Relaxed point defects in SbITe10Mg12 (P-42m)

Each is one defect in a periodic cell, named by the atoms that it adds and removes. Nearby atoms may have rearranged, and its site needn't be the most stable one. Unless it was free, the lattice is the bulk crystal's, which may come from another functional.

One interstitial Sb atom (I4Mg48Sb5Te40, charge -3), loosely relaxed in r2SCAN+rVV10:
97
Lattice="12.8846 0 0 0 12.8846 0 0 0 19.5004" pbc="T T T"
I 9.633 3.243 0.033
Sb 12.862 6.464 0.048
I 9.677 9.648 0.043
I 3.198 9.687 0.035
Sb 6.621 12.708 0.156
Sb 3.888 2.556 1.628
Mg 11.389 4.933 1.746
Mg 1.51 7.932 1.75
Mg 1.483 1.282 1.781
Mg 5.161 4.959 1.787
Mg 7.903 7.924 1.783
Mg 11.405 11.428 1.776
Mg 7.865 1.542 1.868
Mg 4.901 11.462 1.865
Te 12.723 3.099 3.303
Te 3.343 6.601 3.308
Te 9.752 6.536 3.355
Te 12.791 9.577 3.35
Te 6.447 9.653 3.406
Te 9.674 12.879 3.405
Te 6.913 3.462 3.579
Mg 2.453 3.986 3.624
Te 2.98 12.414 3.575
Mg 4.759 1.684 4.3
Mg 11.25 1.587 5.048
Mg 4.856 8.076 5.049
Mg 8.04 11.286 4.987
Mg 11.35 7.98 5.092
Mg 8.403 4.973 5.197
Mg 1.468 10.925 5.194
Te 3.247 3.19 6.268
Te 6.349 0.093 6.406
Te 0.117 6.326 6.514
Te 6.504 6.468 6.632
Te 9.664 9.664 6.591
Te 12.859 12.823 6.632
Te 9.797 3.204 6.797
Te 3.238 9.531 6.794
Mg 1.669 1.695 7.982
Mg 4.745 4.77 7.975
Mg 7.958 1.594 8.118
Mg 4.845 11.371 8.117
Mg 11.425 4.928 8.244
Mg 1.513 7.904 8.244
Mg 8.046 8.112 8.224
Mg 11.216 11.282 8.225
Te 3.211 0.106 9.717
Te 6.327 3.223 9.712
Te 9.616 0.033 9.803
Te 0.102 3.195 9.8
Te 3.243 6.332 9.794
Te 9.639 6.458 9.806
Te 6.414 9.718 9.8
Te 12.87 9.693 9.809
Mg 7.909 4.859 11.311
Mg 1.577 11.418 11.333
Mg 11.33 1.608 11.385
Mg 4.779 1.656 11.427
Mg 4.828 8.002 11.361
Mg 11.238 8.093 11.378
Mg 8.024 11.308 11.408
Mg 1.668 4.769 11.47
Te 9.549 3.211 12.83
Te 3.221 9.75 12.832
Te 12.864 6.461 12.935
Te 6.412 0.028 12.998
Te 9.639 9.694 12.999
Te 0.089 0.107 13.092
Te 6.351 6.376 13.063
Te 3.228 3.206 13.162
Mg 11.054 4.913 14.398
Mg 1.543 8.24 14.424
Mg 8.063 1.633 14.594
Mg 7.999 8.051 14.564
Mg 4.819 11.234 14.573
Mg 11.284 11.337 14.565
Mg 4.768 4.759 14.924
Mg 1.712 1.709 15.008
Te 12.497 3.306 16.043
Te 3.148 6.773 16.066
Te 9.653 6.517 16.172
Te 6.451 9.665 16.186
Te 12.81 9.666 16.17
Te 9.649 12.877 16.185
Te 6.565 3.119 16.338
Te 3.349 12.715 16.327
Mg 1.148 5.273 17.439
I 2.981 3.306 17.606
Mg 11.318 1.528 17.839
Mg 7.968 4.985 17.8
Mg 4.915 8 17.845
Mg 7.984 11.338 17.8
Mg 1.462 11.351 17.795
Mg 11.363 7.962 17.868
Mg 4.916 1.532 18.412
Sb 6.486 6.512 19.464
Sb 12.817 12.843 19.453

One interstitial Sb atom (I4Mg48Sb5Te40, charge +2, atomic moments summing to 0.5 μB), relaxed in r2SCAN+rVV10:
97
Lattice="12.8846 0 0 0 12.8846 0 0 0 19.5004" pbc="T T T"
Sb 3.22 -0.001 0.008
I 3.197 3.566 -0.001
Sb 6.564 6.432 0.004
Sb 12.763 6.453 0.003
Sb 0.069 12.871 -0.001
Mg 1.388 1.756 1.742
Mg 11.305 4.957 1.703
Mg 8.025 7.924 1.705
Mg 5.061 11.121 1.736
Mg 7.893 1.512 1.764
Mg 5.025 5.088 1.762
Mg 1.418 7.796 1.762
Mg 11.433 11.371 1.765
Te 3.228 12.877 3.167
Te 9.663 0 3.273
Te 6.443 3.262 3.308
Te 0 9.622 3.308
Te 12.793 3.304 3.387
Te 3.221 6.442 3.369
Te 9.666 6.44 3.363
Te 6.536 9.576 3.388
Mg 4.872 1.639 4.901
Mg 1.57 11.245 4.901
Mg 11.225 1.604 4.957
Mg 1.619 4.845 4.99
Mg 8.053 4.841 4.971
Mg 4.823 8.038 4.99
Mg 11.274 8.043 4.972
Mg 8.101 11.281 4.957
Te 6.436 0.002 6.496
Te 3.225 3.176 6.514
Te 3.217 9.707 6.514
Te 0.004 12.883 6.494
Te 9.649 3.218 6.555
Te 6.434 6.431 6.569
Te 0.008 6.453 6.569
Te 9.678 9.666 6.555
Mg 1.608 1.589 8.136
Mg 4.833 11.295 8.137
Mg 8.036 1.603 8.15
Mg 4.819 4.806 8.154
Mg 11.277 4.827 8.158
Mg 1.622 8.079 8.154
Mg 8.05 8.057 8.158
Mg 11.29 11.282 8.151
Te 3.221 0 9.75
Te 9.663 0 9.749
Te 0.012 3.201 9.737
Te 9.664 6.442 9.75
Te 6.43 9.684 9.737
Te 6.427 3.201 9.761
Te 3.221 6.443 9.75
Te 0.014 9.684 9.762
Mg 11.288 1.604 11.348
Mg 1.621 4.806 11.344
Mg 8.046 4.829 11.337
Mg 4.821 8.081 11.345
Mg 11.28 8.056 11.339
Mg 8.037 11.282 11.349
Mg 4.834 1.587 11.363
Mg 1.609 11.297 11.363
Te 9.672 3.218 12.942
Te 0.008 6.43 12.932
Te 6.434 6.455 12.931
Te 9.655 9.668 12.943
Te 0.005 0.004 13.003
Te 3.215 3.176 12.983
Te 3.227 9.71 12.985
Te 6.436 12.88 13.005
Mg 8.098 1.602 14.543
Mg 4.822 4.844 14.505
Mg 11.267 4.842 14.525
Mg 1.62 8.041 14.505
Mg 8.053 8.048 14.524
Mg 11.229 11.283 14.543
Mg 1.566 1.642 14.599
Mg 4.867 11.251 14.605
Te 6.528 3.303 16.113
Te 3.221 6.442 16.126
Te 9.658 6.445 16.136
Te 12.799 9.581 16.113
Te 9.664 0 16.226
Te 12.876 3.264 16.191
Te 6.445 9.626 16.193
Te 3.214 0.007 16.336
Mg 11.441 1.503 17.736
Mg 1.399 5.106 17.726
Mg 5.044 7.779 17.727
Mg 7.887 11.383 17.736
Mg 5.034 1.777 17.765
Mg 8.023 4.953 17.79
Mg 11.302 7.931 17.788
Mg 1.405 11.109 17.766
Sb 6.372 0.014 19.496
I 9.674 3.116 19.497
I 3.245 9.318 19.498
I 9.653 9.768 19.497

One interstitial Sb atom (I4Mg48Sb5Te40, charge -2, atomic moments summing to 0.4 μB), loosely relaxed in r2SCAN+rVV10:
97
Lattice="12.8846 0 0 0 12.8846 0 0 0 19.5004" pbc="T T T"
I 9.634 3.231 0.026
Sb 12.858 6.471 0.031
I 3.214 9.688 0.028
I 9.665 9.671 0.045
Sb 6.549 12.777 0.114
Sb 3.778 2.699 1.551
Mg 11.392 4.936 1.724
Mg 1.503 7.94 1.728
Mg 1.446 1.291 1.845
Mg 7.943 1.486 1.819
Mg 5.144 5.038 1.845
Mg 7.944 7.919 1.772
Mg 4.957 11.383 1.82
Mg 11.419 11.399 1.759
Te 12.703 3.109 3.322
Te 3.328 6.642 3.338
Te 9.721 6.47 3.363
Te 6.482 9.642 3.402
Te 12.851 9.613 3.359
Te 9.69 12.852 3.396
Te 6.766 3.302 3.543
Te 3.141 12.541 3.556
Mg 2.405 4.047 3.711
Mg 4.834 1.601 4.727
Mg 8.076 11.259 4.997
Mg 11.229 1.585 5.062
Mg 8.287 4.887 5.139
Mg 11.373 7.956 5.057
Mg 4.861 8.108 5.071
Mg 1.55 11.031 5.144
Te 3.207 3.223 6.332
Te 6.425 0.018 6.527
Te 0.147 6.299 6.461
Te 6.487 6.447 6.61
Te 9.698 9.632 6.575
Te 12.879 12.839 6.608
Te 9.751 3.206 6.768
Te 3.234 9.577 6.776
Mg 1.638 1.687 8.041
Mg 4.745 4.799 8.028
Mg 7.996 1.601 8.199
Mg 11.419 4.933 8.188
Mg 1.505 7.911 8.195
Mg 8.065 8.081 8.2
Mg 4.839 11.336 8.199
Mg 11.247 11.266 8.201
Te 3.207 0.105 9.743
Te 6.321 3.226 9.73
Te 9.653 0.005 9.801
Te 0.064 3.215 9.793
Te 3.22 6.365 9.788
Te 9.665 6.45 9.787
Te 6.443 9.682 9.797
Te 12.88 9.674 9.79
Mg 7.939 4.859 11.295
Mg 1.575 11.387 11.33
Mg 11.312 1.617 11.382
Mg 4.777 1.657 11.447
Mg 4.821 8.016 11.354
Mg 11.244 8.093 11.375
Mg 8.042 11.292 11.404
Mg 1.644 4.789 11.453
Te 9.541 3.208 12.844
Te 3.22 9.74 12.85
Te 12.862 6.468 12.949
Te 6.424 0.019 12.987
Te 6.394 6.415 13.02
Te 9.65 9.688 13.01
Te 0.049 0.074 13.055
Te 3.209 3.223 13.148
Mg 11.054 4.913 14.397
Mg 1.558 8.218 14.447
Mg 8.047 1.63 14.597
Mg 8.011 8.066 14.581
Mg 4.825 11.238 14.56
Mg 11.274 11.326 14.585
Mg 4.81 4.831 14.775
Mg 1.628 1.662 14.861
Te 12.53 3.299 16.02
Te 3.176 6.71 16.07
Te 9.65 0.009 16.204
Te 9.642 6.501 16.19
Te 6.437 9.669 16.203
Te 12.834 9.673 16.19
Te 6.488 3.164 16.281
Te 3.313 12.775 16.252
Mg 1.137 5.288 17.394
Mg 11.36 1.527 17.834
Mg 7.941 4.969 17.796
Mg 4.926 7.97 17.844
Mg 1.484 11.382 17.787
Mg 7.954 11.371 17.803
Mg 11.352 7.975 17.86
I 2.845 3.284 17.952
Mg 4.939 1.513 18.141
Sb 6.495 6.5 19.488
Sb 12.847 12.848 19.477

I in place of one Sb atom (I5Mg48Sb3Te40, charge +1, atomic moments summing to 0.2 μB), relaxed in r2SCAN+rVV10:
96
Lattice="12.8846 0 0 0 12.8846 0 0 0 19.5004" pbc="T T T"
Sb 6.438 0.001 -0.001
I 9.666 3.216 0.029
Sb 12.882 6.444 0
I 3.216 9.667 0.034
Mg 7.88 1.488 1.722
Mg 4.981 4.983 1.724
Mg 11.396 5 1.722
Mg 1.486 7.885 1.722
Mg 7.901 7.902 1.724
Mg 4.998 11.395 1.723
Mg 1.682 1.683 1.805
Mg 11.198 11.201 1.81
Te 9.683 0.04 3.303
Te 6.429 3.224 3.324
Te 12.844 3.196 3.3
Te 3.221 6.432 3.323
Te 9.66 6.452 3.323
Te 0.038 9.688 3.303
Te 6.451 9.661 3.324
Te 3.194 12.844 3.301
Mg 4.817 1.607 4.93
Mg 1.606 4.819 4.929
Mg 8.047 4.836 4.938
Mg 4.833 8.049 4.939
Mg 11.275 8.065 4.931
Mg 8.061 11.276 4.931
Mg 11.272 1.61 4.988
Mg 1.61 11.274 4.989
Te 6.439 0.001 6.519
Te 3.212 3.214 6.533
Te 9.654 3.23 6.543
Te -0.001 6.443 6.518
Te 6.441 6.443 6.542
Te 3.228 9.655 6.545
Te 9.668 9.671 6.533
Te 12.883 0 6.561
Mg 8.042 1.61 8.143
Mg 4.829 4.83 8.145
Mg 11.274 4.842 8.143
Mg 1.609 8.043 8.144
Mg 8.053 8.054 8.145
Mg 4.84 11.274 8.145
Mg 1.615 1.617 8.164
Mg 11.267 11.267 8.163
Te 9.649 12.883 9.749
Te 3.234 0.003 9.75
Te -0.001 3.235 9.75
Te 6.44 3.22 9.75
Te 3.22 6.441 9.75
Te 9.664 6.444 9.751
Te 12.881 9.649 9.75
Te 6.442 9.664 9.75
Mg 11.266 1.617 11.333
Mg 1.615 11.268 11.331
Mg 4.839 1.612 11.358
Mg 1.61 4.841 11.356
Mg 8.052 4.832 11.352
Mg 11.272 8.045 11.359
Mg 4.829 8.054 11.353
Mg 8.043 11.273 11.356
Te -0.001 0 12.938
Te 6.44 0 12.98
Te 3.226 3.229 12.963
Te 9.669 3.214 12.963
Te -0.001 6.442 12.981
Te 6.44 6.443 12.959
Te 3.212 9.672 12.963
Te 9.655 9.658 12.963
Mg 1.607 1.608 14.516
Mg 11.276 11.277 14.517
Mg 8.061 1.611 14.564
Mg 4.833 4.838 14.564
Mg 11.273 4.821 14.564
Mg 8.046 8.049 14.565
Mg 1.607 8.066 14.565
Mg 4.819 11.275 14.565
Te 3.201 0.038 16.2
Te 0.036 3.204 16.202
Te 6.45 3.22 16.176
Te 9.664 6.432 16.176
Te 3.217 6.457 16.176
Te 6.429 9.667 16.177
Te 12.845 9.683 16.2
Te 9.679 12.85 16.202
Mg 11.209 1.675 17.67
Mg 1.671 11.213 17.673
Mg 4.994 1.497 17.786
Mg 1.496 4.999 17.787
Mg 7.902 4.981 17.763
Mg 4.979 7.905 17.766
Mg 11.386 7.889 17.787
Mg 7.885 11.389 17.787
I 12.877 0.003 19.498
I 3.242 3.246 19.456
Sb 6.442 6.442 19.494
I 9.638 9.643 19.458

I in place of one Mg atom (I5Mg47Sb4Te40, charge +3), relaxed in r2SCAN+rVV10:
96
Lattice="12.8846 0 0 0 12.8846 0 0 0 19.5004" pbc="T T T"
Sb 0.005 12.866 0.002
I 3.232 3.238 0.233
Mg 7.658 1.464 1.584
Mg 1.465 7.665 1.586
Mg 11.326 11.331 1.607
Mg 7.802 7.801 1.686
Mg 11.163 4.684 1.764
Mg 4.691 11.168 1.758
Mg 1.369 1.362 1.86
Mg 4.969 4.971 1.895
Te 12.81 9.458 3.067
Te 9.454 12.813 3.067
Te 6.373 3.11 3.339
Te 3.107 6.372 3.34
Te 9.601 6.383 3.261
Te 6.383 9.602 3.26
Te 12.808 3.173 3.353
Te 3.183 12.808 3.355
Mg 11.095 1.505 4.831
Mg 1.507 11.096 4.828
Mg 8.034 4.759 4.938
Mg 4.759 8.035 4.936
Mg 11.225 7.997 4.891
Mg 7.996 11.225 4.891
Mg 4.779 1.53 5.027
Mg 1.53 4.771 5.025
Te 12.799 12.798 6.374
Te 9.659 3.171 6.516
Te 6.414 6.416 6.475
Te 12.854 6.478 6.54
Te 3.172 9.66 6.514
Te 9.662 9.662 6.479
Te 6.485 12.856 6.546
Te 3.207 3.203 6.564
Mg 1.53 1.528 8.049
Mg 11.275 4.814 8.119
Mg 8.037 8.037 8.098
Mg 4.815 11.276 8.118
Mg 11.271 11.268 8.131
Mg 8.078 1.59 8.187
Mg 4.844 4.84 8.178
Mg 1.593 8.068 8.177
Te 3.251 0.071 9.696
Te 0.075 3.251 9.693
Te 9.692 6.461 9.712
Te 6.463 9.695 9.712
Te 9.776 0.045 9.826
Te 6.494 3.234 9.764
Te 3.237 6.492 9.761
Te 0.048 9.76 9.813
Mg 11.295 1.84 11.341
Mg 8.132 4.842 11.346
Mg 11.326 8.043 11.319
Mg 4.842 8.133 11.344
Mg 1.832 11.282 11.331
Mg 8.042 11.329 11.321
Mg 4.762 1.758 11.382
Mg 1.757 4.767 11.379
Te 6.464 0.098 12.931
Te 6.4 6.402 12.862
Te 0.093 6.462 12.928
Te 9.663 9.665 12.882
Te 12.729 12.721 12.913
Te 3.083 3.089 13.076
Te 9.812 3.351 13.103
Te 3.347 9.811 13.101
Mg 4.759 4.758 14.385
Mg 8.015 8.024 14.351
Mg 8.124 1.64 14.5
Mg 1.644 8.112 14.495
Mg 11.382 5.059 14.677
Mg 11.148 11.139 14.661
Mg 5.049 11.391 14.671
I 0.884 0.826 15.309
Te 6.58 3.374 16.068
Te 3.382 6.581 16.069
Te 9.607 6.61 16.11
Te 6.607 9.625 16.108
Te 9.74 0.118 16.205
Te 0.108 9.707 16.205
Te 12.766 4.078 17.1
Te 4.075 12.764 17.1
Mg 11.325 8.073 17.64
Mg 8.08 11.346 17.628
Mg 7.967 5.097 17.72
Mg 5.106 7.973 17.719
Mg 11.503 1.575 17.833
Mg 1.572 11.483 17.805
Mg 5.293 2.188 18.089
Mg 2.185 5.302 18.09
Sb 12.517 6.09 19.221
Sb 6.091 12.525 19.214
I 9.592 9.603 19.441
I 9.43 3.09 19.472
Sb 6.314 6.314 19.48
I 3.094 9.429 19.47

I in place of one Mg atom (I5Mg47Sb4Te40, charge -1), loosely relaxed in r2SCAN+rVV10:
96
Lattice="12.8846 0 0 0 12.8846 0 0 0 19.5004" pbc="T T T"
Sb 6.442 0.021 0.026
I 9.644 3.334 0.023
Sb 6.352 6.426 0.03
Sb 12.873 6.482 0.014
I 9.533 9.533 0.008
I 1.202 0.164 1.163
Mg 7.95 1.503 1.712
Mg 4.856 4.89 1.686
Mg 1.513 7.945 1.699
Mg 7.891 7.86 1.719
Mg 11.481 11.449 1.755
Mg 5.004 11.478 1.839
Mg 11.554 4.999 1.869
Te 9.737 0.069 3.313
Te 0.125 3.201 3.274
Te 6.479 3.266 3.31
Te 3.231 6.474 3.33
Te 9.688 6.472 3.335
Te 0.043 9.68 3.335
Te 6.512 9.657 3.337
Te 3.455 12.868 3.599
Mg 11.376 1.745 4.883
Mg 1.567 4.834 4.894
Mg 8.085 4.853 4.928
Mg 4.853 8.075 4.923
Mg 11.295 8.082 4.936
Mg 8.113 11.319 4.906
Mg 4.959 1.694 5.045
Mg 1.694 11.297 4.958
Te 0.003 0.021 6.517
Te 9.682 3.239 6.548
Te 6.463 6.459 6.54
Te 9.693 9.7 6.545
Te 6.556 0.017 6.607
Te 3.245 3.297 6.561
Te 0.018 6.48 6.561
Te 3.246 9.633 6.588
Mg 1.631 1.625 8.084
Mg 11.29 4.857 8.136
Mg 8.07 8.079 8.125
Mg 4.862 11.294 8.121
Mg 11.304 11.318 8.142
Mg 8.122 1.638 8.2
Mg 4.854 4.87 8.161
Mg 1.627 8.053 8.185
Te 3.225 0.017 9.721
Te 0.011 3.208 9.727
Te 9.664 6.461 9.748
Te 9.702 0.005 9.809
Te 6.456 3.241 9.776
Te 3.241 6.449 9.799
Te 0.011 9.695 9.769
Te 6.458 9.675 9.751
Mg 4.809 1.628 11.341
Mg 1.627 4.789 11.341
Mg 11.263 8.084 11.344
Mg 11.308 1.634 11.388
Mg 8.064 4.858 11.369
Mg 4.857 8.079 11.373
Mg 1.631 11.306 11.361
Mg 8.047 11.282 11.373
Te 12.866 6.41 12.887
Te 6.379 12.872 12.947
Te 0.023 0.015 13
Te 3.218 3.209 13
Te 9.665 3.238 12.979
Te 6.448 6.452 12.983
Te 3.238 9.69 12.972
Te 9.647 9.662 12.976
Mg 7.975 1.627 14.511
Mg 1.637 7.972 14.471
Mg 1.605 1.615 14.639
Mg 4.843 4.829 14.597
Mg 11.261 4.889 14.57
Mg 8.037 8.069 14.606
Mg 4.798 11.302 14.639
Mg 11.282 11.265 14.577
Te 12.87 9.51 16.05
Te 9.567 -0.001 16.093
Te 6.436 3.208 16.201
Te 0.036 3.337 16.181
Te 9.632 6.442 16.206
Te 3.237 6.468 16.166
Te 6.436 9.689 16.211
Te 3.188 0.015 16.282
Mg 11.146 1.799 17.604
Mg 1.416 11.266 17.688
Mg 7.86 4.994 17.816
Mg 11.365 7.939 17.819
Mg 4.937 7.956 17.814
Mg 4.911 1.565 17.904
Mg 1.565 5.01 17.878
Mg 7.93 11.403 17.85
Sb 12.087 12.45 18.779
I 3.204 3.267 19.453
I 3.207 9.705 19.47

I in place of one Mg atom (I5Mg47Sb4Te40, charge -3), loosely relaxed in r2SCAN+rVV10:
96
Lattice="12.8846 0 0 0 12.8846 0 0 0 19.5004" pbc="T T T"
Sb 6.391 0.025 0.025
Sb 0.024 6.391 0.023
Sb 6.383 6.383 0.045
I 9.703 9.704 0.01
Sb 0.397 0.397 0.269
Mg 7.967 1.49 1.707
Mg 7.923 7.922 1.675
Mg 1.49 7.964 1.705
Mg 11.657 11.655 1.677
Mg 11.367 4.928 1.75
Mg 4.926 11.368 1.753
Mg 5.005 5.001 1.993
I 3.109 3.094 2.326
Te 9.65 6.5 3.313
Te 6.501 9.649 3.314
Te 12.814 9.649 3.301
Te 9.653 12.813 3.302
Te 6.732 3.246 3.447
Te 12.474 3.173 3.44
Te 3.247 6.727 3.445
Te 3.17 12.48 3.442
Mg 4.607 1.678 4.523
Mg 1.679 4.604 4.52
Mg 11.298 8.021 4.935
Mg 8.022 11.298 4.935
Mg 11.087 1.579 5.034
Mg 8.225 4.859 5.039
Mg 4.861 8.219 5.038
Mg 1.582 11.081 5.036
Te 6.348 0.076 6.439
Te 0.074 6.348 6.441
Te 3.207 3.208 6.471
Te 9.653 9.652 6.54
Te 6.451 6.448 6.56
Te 12.843 12.84 6.559
Te 9.627 3.2 6.77
Te 3.204 9.62 6.772
Mg 1.613 1.613 8.057
Mg 4.791 4.791 8.077
Mg 11.365 4.855 8.139
Mg 8.054 8.054 8.148
Mg 11.251 11.251 8.149
Mg 4.857 11.364 8.137
Mg 7.922 1.546 8.17
Mg 1.546 7.919 8.173
Te 3.211 0.055 9.765
Te 0.056 3.21 9.767
Te 6.36 3.21 9.788
Te 3.21 6.358 9.792
Te 9.675 6.438 9.753
Te 12.85 9.624 9.764
Te 6.438 9.675 9.753
Te 9.623 12.851 9.764
Mg 11.297 1.582 11.302
Mg 8.012 4.835 11.324
Mg 4.834 8.012 11.325
Mg 1.582 11.298 11.302
Mg 4.794 1.615 11.442
Mg 1.615 4.793 11.446
Mg 11.239 8.049 11.387
Mg 8.047 11.24 11.388
Te 9.675 3.216 12.855
Te 3.216 9.675 12.856
Te 6.424 6.424 12.984
Te 12.856 6.455 12.99
Te 9.641 9.641 13.022
Te 6.452 12.858 12.99
Te 12.863 12.863 12.964
Te 3.207 3.206 13.087
Mg 8.191 1.558 14.524
Mg 1.556 8.194 14.524
Mg 11.186 4.831 14.556
Mg 8.024 8.024 14.637
Mg 4.83 11.187 14.556
Mg 11.262 11.264 14.624
Mg 1.577 1.577 14.667
Mg 4.826 4.828 14.704
Te 6.612 3.17 16.066
Te 12.713 3.174 16.116
Te 3.167 6.614 16.066
Te 3.173 12.714 16.117
Te 9.637 6.429 16.239
Te 6.428 9.637 16.239
Te 12.852 9.689 16.253
Te 9.686 12.854 16.253
Mg 5.014 1.356 17.581
Mg 1.355 5.013 17.581
Mg 11.548 1.315 17.942
Mg 7.9 4.89 17.86
Mg 4.888 7.899 17.86
Mg 11.393 7.913 17.874
Mg 7.911 11.394 17.874
Mg 1.315 11.549 17.942
I 3.418 3.419 18.3
I 9.659 3.197 19.463
I 3.196 9.66 19.463

I in place of one Mg atom (I5Mg47Sb4Te40, charge +2, atomic moments summing to 0.6 μB), relaxed in r2SCAN+rVV10:
96
Lattice="12.8846 0 0 0 12.8846 0 0 0 19.5004" pbc="T T T"
Sb 12.809 12.8 0.137
I 3.229 3.23 0.238
Mg 7.697 1.48 1.554
Mg 1.481 7.693 1.553
Mg 11.166 4.7 1.725
Mg 7.8 7.796 1.664
Mg 4.714 11.169 1.726
Mg 11.266 11.269 1.706
Mg 1.36 1.354 1.868
Mg 4.975 4.974 1.89
Te 12.817 9.428 3.11
Te 9.427 12.817 3.115
Te 9.592 6.378 3.249
Te 6.388 3.111 3.326
Te 12.799 3.188 3.341
Te 3.111 6.385 3.326
Te 6.382 9.588 3.25
Te 3.197 12.798 3.341
Mg 11.101 1.51 4.829
Mg 1.513 11.1 4.825
Mg 8.031 4.765 4.927
Mg 4.764 8.029 4.926
Mg 11.217 7.97 4.894
Mg 7.971 11.213 4.898
Mg 4.777 1.534 4.998
Mg 1.535 4.771 4.998
Te 12.799 12.796 6.375
Te 3.208 3.204 6.548
Te 9.641 3.17 6.509
Te 6.409 6.409 6.481
Te 12.843 6.442 6.53
Te 3.17 9.639 6.508
Te 9.646 9.643 6.468
Te 6.444 12.841 6.533
Mg 1.534 1.531 8.053
Mg 11.258 4.801 8.125
Mg 8.03 8.031 8.104
Mg 4.799 11.257 8.125
Mg 11.252 11.253 8.124
Mg 8.024 1.591 8.155
Mg 4.834 4.835 8.186
Mg 1.59 8.024 8.154
Te 3.239 0.046 9.69
Te 9.689 0.025 9.75
Te 0.049 3.238 9.687
Te 9.675 6.45 9.715
Te 0.025 9.69 9.748
Te 6.449 9.676 9.716
Te 6.469 3.223 9.778
Te 3.223 6.471 9.777
Mg 11.269 1.744 11.297
Mg 11.307 8.043 11.329
Mg 1.738 11.271 11.3
Mg 8.038 11.311 11.332
Mg 4.74 1.726 11.398
Mg 1.724 4.742 11.395
Mg 8.122 4.827 11.359
Mg 4.822 8.128 11.362
Te 12.731 12.736 12.742
Te 6.402 6.406 12.876
Te 0.089 6.47 12.946
Te 9.676 9.679 12.907
Te 6.467 0.092 12.951
Te 3.07 3.075 13.093
Te 9.827 3.336 13.072
Te 3.332 9.833 13.077
Mg 4.754 4.754 14.397
Mg 8.024 8.032 14.372
Mg 8.148 1.646 14.505
Mg 1.645 8.144 14.503
Mg 11.258 11.253 14.563
Mg 11.398 5.024 14.69
Mg 5.014 11.408 14.699
I 1 0.977 15.69
Te 6.594 3.382 16.071
Te 3.388 6.6 16.069
Te 9.624 6.598 16.115
Te 6.597 9.635 16.117
Te 9.777 0.122 16.187
Te 0.117 9.762 16.188
Te 12.786 4.117 17.161
Te 4.112 12.782 17.178
Mg 11.345 8.111 17.608
Mg 8.12 11.355 17.603
Mg 11.736 1.463 17.712
Mg 8.008 5.069 17.746
Mg 5.082 8.004 17.745
Mg 1.469 11.704 17.723
Mg 5.321 2.191 18.106
Mg 2.194 5.321 18.098
Sb 12.525 6.164 19.237
Sb 6.176 12.527 19.238
I 9.587 9.589 19.444
I 9.482 3.078 19.451
Sb 6.313 6.306 19.461
I 3.09 9.474 19.457

I in place of one Mg atom (I5Mg47Sb4Te40, charge -2, atomic moments summing to 0.4 μB), loosely relaxed in r2SCAN+rVV10:
96
Lattice="12.8846 0 0 0 12.8846 0 0 0 19.5004" pbc="T T T"
Sb 6.392 0.021 0.03
Sb 0.021 6.393 0.03
Sb 6.384 6.384 0.049
Sb 0.014 0.015 0.083
I 9.72 9.72 0.064
Mg 7.927 1.491 1.73
Mg 1.492 7.926 1.73
Mg 7.916 7.914 1.69
Mg 11.362 4.958 1.778
Mg 4.96 11.36 1.779
Mg 5.013 5.012 2.006
Mg 11.482 11.481 1.952
I 3.105 3.103 2.282
Te 12.483 3.052 3.296
Te 9.636 6.494 3.336
Te 6.496 9.634 3.336
Te 3.055 12.483 3.297
Te 12.841 9.575 3.392
Te 9.575 12.837 3.393
Te 6.703 3.241 3.465
Te 3.242 6.703 3.466
Mg 4.546 1.645 4.479
Mg 1.645 4.545 4.477
Mg 11.269 7.974 5.007
Mg 7.975 11.268 5.008
Mg 11.103 1.604 5.056
Mg 8.197 4.854 5.056
Mg 4.856 8.197 5.056
Mg 1.607 11.103 5.057
Te 6.286 0.078 6.43
Te 3.187 3.188 6.444
Te 0.078 6.286 6.431
Te 6.444 6.444 6.575
Te 9.642 9.641 6.569
Te 12.848 12.846 6.558
Te 9.634 3.217 6.765
Te 3.218 9.632 6.766
Mg 7.906 1.55 8.136
Mg 1.616 1.615 8.072
Mg 4.772 4.773 8.062
Mg 1.55 7.906 8.137
Mg 11.36 4.855 8.172
Mg 8.042 8.042 8.177
Mg 11.256 11.256 8.155
Mg 4.856 11.359 8.171
Te 12.867 9.616 9.741
Te 9.616 12.867 9.741
Te 3.212 0.058 9.777
Te 0.06 3.211 9.778
Te 6.365 3.212 9.77
Te 3.212 6.364 9.771
Te 9.682 6.446 9.774
Te 6.446 9.681 9.774
Mg 11.29 1.586 11.294
Mg 8.012 4.831 11.318
Mg 4.831 8.012 11.318
Mg 1.585 11.29 11.294
Mg 4.813 1.619 11.435
Mg 1.619 4.813 11.436
Mg 11.253 8.069 11.387
Mg 8.069 11.253 11.386
Te 9.682 3.223 12.859
Te 3.222 9.682 12.859
Te 6.44 6.442 12.975
Te 12.867 6.474 12.994
Te 9.675 9.675 13.033
Te 6.473 12.867 12.993
Te 12.869 12.869 12.957
Te 3.22 3.22 13.069
Mg 8.204 1.565 14.522
Mg 11.176 4.865 14.535
Mg 1.564 8.205 14.523
Mg 4.865 11.176 14.534
Mg 1.586 1.587 14.627
Mg 8.045 8.046 14.61
Mg 11.292 11.293 14.64
Mg 4.838 4.84 14.67
Te 6.638 3.207 16.056
Te 12.764 3.241 16.094
Te 3.206 6.64 16.057
Te 3.241 12.764 16.092
Te 9.667 6.478 16.239
Te 6.478 9.668 16.24
Te 9.723 0.009 16.282
Te 0.009 9.725 16.283
Mg 5.089 1.401 17.572
Mg 1.402 5.087 17.574
Mg 7.905 4.953 17.822
Mg 4.953 7.905 17.823
Mg 11.436 1.591 17.885
Mg 11.422 7.944 17.887
Mg 1.592 11.439 17.885
Mg 7.943 11.422 17.887
I 3.357 3.355 18.275
I 9.628 3.238 19.48
I 3.238 9.629 19.481
